Relaxed structures: P-62m TaN(11-20) on Pm-3m BaZrO3(100)

2 cells of TaN(11-20) on 3 of BaZrO3(100), with [0001] along [011]; the film is strained by +2.1% and −1.1% in the plane and +0.1% along its normal. The learned potential PET-MAD placed the film on the substrate, for up to three pairs of terminations. DFT then relaxed up to 6 Å on each side of the interface, with the rest of the substrate held and the rest of the film rigid, and the same atoms of each slab alone.

The strained slab of P-62m TaN(11-20) alone (30 N and 30 Ta atoms), relaxed in r2SCAN+rVV10:
60
Lattice="4.1947 4.1947 0 -8.3894 4.1947 0 0 0 25.6" pbc="T T F"
N -1.797 1.794 7.065
N 0.3 3.892 7.065
N -4.237 4.232 7.065
N -2.14 6.329 7.065
N -6.163 6.159 7.456
N -4.066 8.257 7.456
Ta 0.099 1.997 7.897
Ta -6.133 4.03 7.898
Ta 2.197 4.094 7.897
Ta -4.035 6.128 7.898
Ta -3.017 3.013 7.965
Ta -0.92 5.11 7.965
N -1.104 1.102 9.565
N 0.994 3.2 9.565
N -4.932 4.923 9.565
N -2.835 7.021 9.565
N -3.018 3.013 10.018
N -0.92 5.11 10.018
Ta -5.123 3.014 10.569
Ta -0.913 3.012 10.569
Ta -3.025 5.111 10.569
Ta 1.184 5.11 10.569
Ta -6.164 6.159 10.567
Ta -4.067 8.256 10.567
N -1.789 1.8 12.139
N 0.308 3.898 12.139
N -4.247 4.226 12.139
N -2.149 6.323 12.139
N -6.164 6.158 12.614
N -4.066 8.255 12.614
Ta 0.126 1.966 13.165
Ta -3.017 3.014 13.182
Ta -6.162 4.059 13.164
Ta 2.223 4.064 13.165
Ta -0.92 5.112 13.182
Ta -4.064 6.156 13.164
N -1.071 1.065 14.773
N 1.026 3.162 14.773
N -4.967 4.962 14.774
N -2.869 7.06 14.774
N -3.021 3.015 15.173
N -0.923 5.112 15.173
Ta -5.112 3.01 15.733
Ta -0.927 3.018 15.729
Ta -3.015 5.107 15.733
Ta 1.17 5.116 15.729
Ta -6.166 6.162 15.898
Ta -4.069 8.259 15.898
N -1.907 1.9 17.32
N 0.191 3.997 17.32
N -4.131 4.124 17.33
N -2.034 6.221 17.33
Ta 0.132 1.96 18.138
Ta -6.166 4.066 18.145
Ta 2.229 4.058 18.138
Ta -4.069 6.163 18.145
N -6.16 6.158 18.292
N -4.062 8.256 18.292
Ta -3.013 3.007 18.53
Ta -0.916 5.105 18.53

The interface (15 Ba, 30 N, 45 O, 30 Ta and 15 Zr atoms), relaxed in r2SCAN+rVV10:
135
Lattice="4.1947 4.1947 0 -8.3894 4.1947 0 0 0 46.08" pbc="T T F"
O 0.002 2.095 6.724
O -6.289 4.192 6.725
O -2.094 4.192 6.725
O 2.101 4.192 6.725
O -4.192 6.289 6.724
O 0.002 6.289 6.724
Zr -2.099 2.093 6.752
Zr -6.294 6.288 6.752
Zr -2.099 6.288 6.752
O -2.095 2.096 8.734
Ba -4.197 4.192 8.659
Ba -0.002 4.192 8.659
Ba 4.193 4.192 8.659
O -6.29 6.29 8.734
O -2.095 6.29 8.734
O 0.001 2.094 10.845
O -6.289 4.194 10.846
O -2.094 4.194 10.846
O 2.1 4.194 10.846
O -4.193 6.289 10.845
O 0.001 6.289 10.845
Zr -2.1 2.096 10.854
Zr 2.095 2.096 10.854
Zr -2.1 6.291 10.854
Ba 0 0 12.929
O -2.097 2.097 12.929
O 2.097 2.097 12.929
Ba -4.195 4.195 12.929
Ba 0 4.195 12.929
O -2.097 6.292 12.929
O -4.195 2.097 15.027
Zr -2.097 2.097 15.027
O 0 2.097 15.027
Zr 2.097 2.097 15.027
O -6.292 4.195 15.027
O -2.097 4.195 15.027
O 2.097 4.195 15.027
O -4.195 6.292 15.027
Zr -2.097 6.292 15.027
Ba 0 0 17.124
O -2.097 2.097 17.124
O 2.097 2.097 17.124
Ba -4.195 4.195 17.124
Ba 0 4.195 17.124
O -2.097 6.292 17.124
O -4.195 2.097 19.221
Zr -2.097 2.097 19.221
O 0 2.097 19.221
Zr 2.097 2.097 19.221
O -6.292 4.195 19.221
O -2.097 4.195 19.221
O 2.097 4.195 19.221
O -4.195 6.292 19.221
Zr -2.097 6.292 19.221
Ba -0.002 0.004 21.342
O -2.13 2.127 21.34
O 2.093 2.102 21.283
Ba -4.213 4.213 21.315
Ba 0.011 4.183 21.314
O -2.076 6.268 21.339
O -4.202 2.103 23.444
Zr -2.125 2.124 23.402
O -0.044 2.108 23.405
Zr 2.091 2.105 23.436
O -6.295 4.166 23.401
O -2.108 4.201 23.445
O 2.087 4.237 23.411
O -4.167 6.298 23.409
Zr -2.084 6.279 23.402
O 2.078 2.097 25.367
Ba 0.148 4.044 25.478
Ba -4.363 4.364 25.482
Ba -0.005 0.015 25.569
O -2.192 2.189 25.669
O -2.031 6.229 25.664
Ta -2.164 2.161 27.591
Ta -2.069 6.264 27.587
N -0.141 2.27 27.746
N -6.171 4.103 27.737
N 1.916 4.33 27.738
N -4.101 6.176 27.743
N -4.219 2.126 28.028
N -2.128 4.218 28.011
Ta 1.073 1.12 28.822
Ta 3.068 3.125 28.821
Ta 0.011 4.18 28.891
Ta -4.273 4.271 28.89
N -0.856 3.008 30.391
N -5.448 3.415 30.393
N 1.181 5.042 30.393
N -3.413 5.448 30.392
N 0.981 1.05 30.855
N 3.142 3.211 30.855
Ta -1.131 1.123 31.374
Ta -4.231 2.131 31.389
Ta 1.012 3.173 31.422
Ta -2.134 4.228 31.389
Ta -5.278 5.282 31.423
Ta -3.137 7.334 31.376
N -0.217 2.295 32.969
N -6.149 4.064 32.969
N 1.881 4.393 32.969
N -4.051 6.162 32.969
N -4.231 2.13 33.444
N -2.134 4.227 33.444
Ta 1.013 1.084 34.011
Ta -2.132 2.128 33.993
Ta 3.11 3.181 34.011
Ta -4.234 4.231 33.995
Ta -0.034 4.226 33.993
Ta -2.136 6.328 33.995
N -0.937 3.032 35.604
N -5.431 3.329 35.602
N 1.161 5.129 35.604
N -3.333 5.426 35.602
N 1.009 1.084 36.002
N 3.107 3.182 36.002
Ta -1.082 1.079 36.562
Ta 1.015 3.177 36.562
Ta -5.287 5.282 36.558
Ta -3.189 7.38 36.558
Ta -4.234 2.134 36.728
Ta -2.136 4.232 36.728
N -0.102 2.194 38.16
N -6.266 4.164 38.15
N 1.996 4.291 38.16
N -4.169 6.262 38.15
Ta -2.136 2.136 38.975
Ta -4.228 4.224 38.967
Ta -0.039 4.233 38.975
Ta -2.13 6.322 38.967
N -4.227 2.131 39.122
N -2.13 4.228 39.122
Ta 1.017 1.077 39.36
Ta 3.114 3.174 39.36
